Relaxed surfaces of KLiNb2O4 (P-3m1)

Miller indices refer to the conventional cell with roughly a = 3.0 Å, c = 11.7 Å. A slab's termination, or an adsorbate's site, needn't be the most stable one. Unless it was free, the lattice is the bulk crystal's, which may come from another functional.

A (0001) slab (2 K, 2 Li, 4 Nb and 8 O atoms), relaxed in r2SCAN:
16
Lattice="2.9568 0 0 0 5.1214 0 0 0 27.2295" pbc="T T F"
K 0 0.013 7.914
O 0 1.699 9.78
O 1.478 4.273 9.757
Nb 1.478 0.862 11.03
Nb 0 3.409 11.012
O 0 1.711 12.332
O 1.478 4.262 12.323
Li 1.478 2.57 13.614
Li 0 5.112 13.616
O 1.478 0.85 14.897
O 0 3.42 14.906
Nb 0 1.699 16.2
Nb 1.478 4.273 16.218
O 1.478 0.861 17.45
O 0 3.409 17.472
K 1.478 2.548 19.316

A (10-11) slab (10 K, 10 Li, 20 Nb and 40 O atoms), relaxed in r2SCAN:
80
Lattice="5.9137 0 0 1.4784 11.9471 0 0 0 28.066" pbc="T T F"
K 5.913 1.842 6.957
Nb 2.961 8.332 8.016
Nb 5.91 8.333 8.017
O 1.478 6.96 8.584
O 4.436 6.963 8.588
O 1.479 9.527 8.887
O 4.435 9.518 8.881
O 1.449 1.894 9.029
O 4.464 1.894 9.029
Li 2.955 5.582 9.351
Li 5.916 5.585 9.36
O 1.477 4.305 9.809
O 4.437 4.305 9.809
K 2.966 11.481 9.783
K 5.905 11.481 9.783
Nb 2.957 2.835 10.128
Nb 5.914 2.846 10.172
Nb 1.479 8.017 10.458
Nb 4.435 8.014 10.465
O 2.957 6.6 11.069
O 5.914 6.601 11.069
O 2.957 1.184 11.441
O 5.914 1.185 11.46
O 2.958 9.131 11.488
O 5.913 9.131 11.488
Li 1.487 5.113 11.625
Li 4.428 5.111 11.625
O 2.957 3.673 12.109
O 5.914 3.678 12.132
Nb 1.482 2.212 12.617
Nb 4.432 2.212 12.617
K 1.478 10.877 12.656
K 4.435 10.879 12.656
Nb 2.957 7.543 12.965
Nb 5.914 7.543 12.964
O 1.477 6.079 13.505
O 4.437 6.079 13.506
O 1.479 0.576 14.015
O 4.434 0.576 14.015
Li 2.957 4.602 14.036
Li 5.914 4.601 14.03
O 1.478 8.627 14.051
O 4.436 8.626 14.051
O 1.48 3.124 14.561
O 4.434 3.124 14.56
Nb 2.957 1.66 15.102
Nb 5.914 1.66 15.101
Nb 1.475 6.991 15.449
Nb 4.439 6.991 15.449
K 2.957 10.273 15.41
K 5.914 10.271 15.41
O 2.957 5.525 15.934
O 5.914 5.53 15.957
Li 1.47 4.09 16.441
Li 4.443 4.091 16.441
O 2.958 0.072 16.578
O 5.913 0.072 16.578
O 2.957 8.018 16.606
O 5.914 8.019 16.625
O 2.957 2.602 16.997
O 5.914 2.603 16.997
Nb 1.478 1.186 17.608
Nb 4.435 1.189 17.601
Nb 2.957 6.357 17.894
Nb 5.914 6.368 17.938
O 1.479 4.898 18.256
O 4.434 4.898 18.257
K 1.469 9.669 18.283
K 4.444 9.669 18.283
Li 2.954 3.618 18.706
Li 5.916 3.621 18.715
O 1.508 7.309 19.037
O 4.407 7.309 19.037
O 2.957 11.623 19.179
O 5.914 11.632 19.185
O 1.479 2.243 19.481
O 4.435 2.24 19.478
Nb 2.961 0.87 20.049
Nb 5.91 0.871 20.049
K 2.957 7.361 21.109

A (10-10) slab (4 K, 4 Li, 8 Nb and 16 O atoms), relaxed in r2SCAN:
32
Lattice="2.9568 0 0 0 11.6695 0 0 0 26.6564" pbc="T T F"
Nb 1.478 8.354 7.976
O 0 9.71 8.614
O 0 7.086 8.778
K 1.478 0.243 8.907
Li 1.478 5.795 9.759
O 0 1.961 10.315
Nb 0 8.454 10.417
O 0 4.555 10.463
Nb 1.478 3.214 11.139
O 1.478 9.729 11.219
O 1.478 7.156 11.275
K 0 0.004 11.942
Li 0 5.796 12.071
O 1.478 1.946 12.842
O 1.478 4.502 12.865
Nb 1.478 8.462 12.958
Nb 0 3.207 13.698
O 0 7.167 13.792
O 0 9.723 13.814
Li 1.478 5.873 14.586
K 1.478 11.666 14.715
O 0 1.941 15.437
O 0 4.513 15.382
Nb 0 8.456 15.517
Nb 1.478 3.215 16.239
O 1.478 7.114 16.194
O 1.478 9.709 16.341
Li 0 5.875 16.898
K 0 11.426 17.75
O 1.478 4.583 17.879
O 1.478 1.96 18.043
Nb 0 3.316 18.68

A (01-11) slab (10 K, 10 Li, 20 Nb and 40 O atoms), relaxed in r2SCAN:
80
Lattice="5.9137 0 0 -1.4784 11.9471 0 0 0 28.066" pbc="T T F"
Nb 1.504 8.515 8.196
Nb 4.409 8.515 8.196
K 0.002 0.238 8.331
K 2.955 0.252 8.29
Li 0 5.634 8.313
O 0.001 9.952 8.586
O 2.956 9.963 8.583
O 1.421 4.676 9.079
O 4.493 4.675 9.079
O 0 7.373 9.209
O 2.957 7.438 9.208
O 1.487 2.128 9.413
O 4.427 2.127 9.413
Nb 0 3.504 10.007
Nb 2.957 3.549 9.957
Li 1.541 6.204 10.317
Li 4.372 6.205 10.317
Nb 0 9.014 10.579
Nb 2.957 9.037 10.616
O 1.478 10.419 11.139
O 4.436 10.421 11.137
K 1.482 0.532 11.358
K 4.431 0.537 11.361
O 0 5.145 11.426
O 2.957 5.159 11.396
O 1.483 7.91 11.683
O 4.431 7.911 11.682
O 0 2.624 11.93
O 2.956 2.643 11.893
Nb 1.481 4.057 12.496
Nb 4.433 4.057 12.494
Li 0.002 6.786 12.783
Li 2.954 6.794 12.809
Nb 1.478 9.538 13.085
Nb 4.436 9.539 13.084
O -0.002 10.973 13.619
O 2.959 10.972 13.621
O 1.48 5.712 13.886
O 4.434 5.71 13.884
K 0 1.093 14.046
K 2.956 1.103 14.02
O -0.001 8.43 14.18
O 2.958 8.433 14.182
O 1.48 3.169 14.447
O 4.433 3.17 14.445
Nb 0 4.604 14.981
Nb 2.956 4.604 14.982
Li 4.438 7.348 15.257
Li 1.476 7.357 15.282
Nb -0.002 10.085 15.57
Nb 2.959 10.085 15.572
O 1.478 11.518 16.136
O 4.436 11.499 16.173
O -0.005 6.232 16.383
O 2.962 6.232 16.384
O 1.478 8.998 16.64
K 1.475 1.664 16.708
K 4.439 1.658 16.705
O 4.435 8.983 16.67
O 0 3.723 16.927
O 2.956 3.722 16.929
Nb 1.478 5.128 17.487
Nb 4.435 5.105 17.45
Li -0.063 7.938 17.748
Li 3.02 7.937 17.749
Nb 1.478 10.639 18.059
Nb 4.435 10.594 18.109
O 1.47 0.068 18.653
O 4.444 0.068 18.653
O 4.435 6.704 18.858
O 1.479 6.77 18.857
O 0.058 9.467 18.987
O 2.899 9.467 18.987
O 1.478 4.191 19.48
O 4.436 4.18 19.483
K 2.954 1.958 19.735
K 0.002 1.944 19.776
Li 1.478 8.509 19.753
Nb -0.026 5.628 19.87
Nb 2.983 5.628 19.87

A (01-11) slab (5 K, 5 Li, 10 Nb and 20 O atoms), relaxed in r2SCAN with the first 14 atoms held:
40
Lattice="2.9568 0 0 -1.4784 11.9471 0 0 0 27.7884" pbc="T T F"
O 1.478 7.869 11.673
O 0 2.632 11.948
Nb 1.478 4.079 12.505
Li 0 6.797 12.782
Nb 1.478 9.514 13.06
O 0 10.961 13.616
O 1.478 5.725 13.892
K 0 1.098 14.033
O 0 8.418 14.174
O 1.478 3.181 14.45
Nb 0 4.628 15.006
Li 1.478 7.346 15.284
Nb 0 10.063 15.561
O 1.478 11.51 16.117
Nb 1.478 8.476 8.164
Li 0 5.648 8.29
K 0 0.152 8.357
O 0 9.926 8.56
O 1.478 4.675 9.04
O 0 7.331 9.212
O 1.478 2.109 9.457
Nb 0 3.494 10.018
Li 1.478 6.252 10.398
Nb 0 8.994 10.571
O 1.478 10.4 11.109
K 1.478 0.494 11.39
O 0 5.149 11.395
O 0 6.237 16.389
K 1.478 1.669 16.683
O 1.478 8.998 16.653
O 0 3.738 16.942
Nb 1.478 5.134 17.482
Li 0 7.985 17.893
Nb 1.478 10.645 18.097
O 1.478 0.112 18.625
O 1.478 6.747 18.841
O 0 9.577 18.932
O 1.478 4.234 19.504
K 0 1.988 19.749
Nb 0 5.682 19.867

A (20-21) slab (8 K, 8 Li, 16 Nb and 32 O atoms), relaxed in r2SCAN with the first 27 atoms held:
64
Lattice="2.9568 0 0 1.4784 23.479 0 0 0 27.2969" pbc="T T F"
Nb 2.957 19.607 11.598
Li 2.957 5.241 11.739
Nb 1.478 14.355 11.881
O 1.478 1.282 12.164
O 1.478 18.212 12.304
O 1.478 3.871 12.448
K 2.957 11.041 12.376
O 1.478 20.8 12.588
Nb 1.478 7.728 12.871
Li 2.957 16.841 13.012
Nb 2.957 2.476 13.153
O 1.478 12.882 13.436
O 2.957 6.333 13.576
K 2.957 22.641 13.648
O 1.478 15.471 13.72
O 2.957 8.921 13.86
Nb 1.478 19.327 14.144
Li 1.478 4.962 14.285
Nb 2.957 14.076 14.426
O 2.957 1.003 14.709
O 2.957 17.933 14.849
K 1.478 10.762 14.921
O 2.957 3.592 14.993
O 2.957 20.521 15.133
Nb 2.957 7.448 15.416
Li 1.478 16.562 15.558
Nb 1.478 2.197 15.699
K 1.478 0.72 7.715
Nb 1.478 8.202 7.922
O 2.957 6.852 8.578
O 2.957 9.476 8.707
Nb 1.478 19.787 9.143
Li 1.478 5.465 9.446
K 1.478 11.608 9.371
O 2.957 1.655 9.61
O 2.957 18.435 9.789
O 2.957 21.019 9.975
O 2.957 4.175 10.072
Nb 2.957 8.035 10.356
Nb 1.478 2.773 10.621
Li 1.478 17.035 10.692
K 1.479 22.918 10.845
O 2.957 13.181 10.947
O 1.478 6.644 11.055
O 1.478 9.21 11.305
O 2.957 15.744 11.317
O 1.478 6.062 15.97
O 2.957 12.584 15.986
O 2.957 15.138 16.249
O 1.478 8.618 16.35
Li 2.957 4.793 16.583
Nb 2.957 18.998 16.705
K 1.479 22.308 16.731
Nb 1.478 13.754 16.938
O 1.478 17.577 17.211
O 1.478 0.873 17.41
O 1.478 3.453 17.442
O 1.478 20.042 17.557
K 2.957 10.18 17.935
Li 2.957 16.347 17.868
Nb 2.957 2.146 18.144
O 1.478 12.302 18.589
O 1.478 14.914 18.727
Nb 2.957 13.572 19.374
